Relaxed point defects in AgPbZn2As3O12 (C2/c)

Each is one defect in a periodic cell, named by the atoms that it adds and removes. Nearby atoms may have rearranged, and its site needn't be the most stable one. Unless it was free, the lattice is the bulk crystal's, which may come from another functional.

One Zn vacancy (Ag6As18O72Pb6Zn11), relaxed in r2SCAN:
113
Lattice="9.5996 0 6.1499 -8.9479 -6.5779 6.2002 27.4953 0 -6.2505" pbc="T T T"
As 23.599 -1.474 -3.978
Ag 20.022 -0.004 -3.162
O 23.79 -2.229 -2.437
Zn 16.139 -1.967 -2.375
O 28.036 -0.111 -2.267
O 15.663 -0.071 -2.208
O 20.558 -1.649 -1.589
As 19.262 -2.718 -1.539
O 17.947 -1.644 -1.395
O 21.745 -4.118 -1.168
O 22.873 -0.078 -1.017
O 35.211 -0.03 -0.984
O 10.462 -0.027 -0.863
O 27.015 -2.222 -0.756
Zn 9.972 -1.923 -0.763
O 14.674 -2.222 -0.743
Zn 22.374 -1.965 -0.749
O 19.135 -3.773 -0.201
Ag 30.912 0 -0.101
Ag 6.202 -0.018 0.014
O 24.12 -2.878 0.102
O 11.721 -2.814 0.12
Zn 20.957 -4.588 0.684
O 16.188 -4.351 0.657
As 14.841 -1.455 0.8
As 27.212 -1.454 0.771
As 2.467 -1.429 0.842
O 21.528 -2.6 1.019
O 28.928 -1.424 1.047
O 9.16 -2.456 1.053
O 16.544 -1.426 1.122
O 4.165 -1.428 1.222
O 12.962 -4.88 1.364
O 25.377 -4.896 1.438
Pb 30.199 -3.183 1.441
As 24.056 -3.856 1.506
As 11.645 -3.826 1.508
Pb 5.444 -3.232 1.547
Pb 17.845 -3.185 1.514
O 10.342 -4.89 1.616
O 22.761 -4.938 1.621
O 19.148 -1.429 1.733
O 1.62 -2.353 1.922
O 6.758 -1.481 1.948
O 31.486 -1.438 1.876
O 14.153 -2.468 1.951
O 26.552 -2.441 1.967
As 20.885 -1.462 2.113
O 15.249 -6.521 2.164
As 8.469 -1.494 2.25
Zn 14.758 -4.613 2.293
Zn 27.172 -4.612 2.315
O 19.46 -4.4 2.346
O 7.174 -4.381 2.398
O -0.771 -2.913 2.933
O 11.582 -2.843 2.905
O 23.951 -2.818 2.866
Ag 4.835 -0.025 3.091
O 16.542 -3.757 3.2
O 28.916 -3.67 3.196
O 4.287 -3.738 3.274
O 20.959 -2.218 3.689
O 8.667 -2.277 3.776
Zn 1.054 -2.058 3.805
Zn 13.368 -1.994 3.792
O 12.879 -0.08 3.846
As 7.307 -5.114 3.946
As 19.644 -5.142 3.896
O 13.984 -4.111 4.083
O 26.346 -4.054 4.122
O -3.364 -5.165 4.229
O 21.361 -5.14 4.198
O 1.597 -3.981 4.302
O 9.014 -5.183 4.352
O 17.799 -1.709 4.437
Pb 22.611 -3.367 4.549
Pb -2.071 -3.431 4.635
As 4.141 -2.721 4.606
As 16.475 -2.749 4.59
O 5.437 -1.615 4.607
Pb 10.329 -3.407 4.682
O 15.169 -1.689 4.686
O 2.853 -1.625 4.664
O 11.626 -5.161 4.915
O 23.94 -5.124 4.897
O 18.963 -4.124 5.047
O -0.801 -5.16 5.066
O 6.614 -4.093 5.088
As 0.925 -5.066 5.346
As 13.332 -5.119 5.278
As 25.639 -5.088 5.253
O 11.963 -2.206 5.436
Zn 7.231 -1.948 5.443
O 4.038 -3.695 6.019
O 16.412 -3.731 5.989
Ag 9.588 -6.56 6.167
O 8.941 -2.776 6.306
O 13.519 -4.357 6.776
O -7.019 -6.455 6.909
Zn 5.78 -4.595 6.893
Zn 18.154 -4.598 6.867
O 5.285 -6.505 7.004
O 17.659 -6.505 6.986
O 1.069 -4.404 6.966
O 6.393 -2.48 7.265
O 10.199 -4.897 7.35
As 8.905 -3.847 7.652
O 7.591 -4.914 7.754
O 12.543 -6.554 8.175
O 0.109 -6.537 8.479
O 4.352 -4.351 8.538
Ag 8.197 -6.564 9.254
As 4.527 -5.127 10.074
